Relaxed crystal structures

Ni5Pd4 (I4/mmm), relaxed in r2SCAN:
{"group": "I4/mmm", "cell": {"a": 7.818, "c": 3.725}, "sites": [["Ni", "2a", 0, 0, 0], ["Ni", "8h", 0.3399, 0.3399, 0], ["Pd", "8i", 0.3204, 0, 0]]}
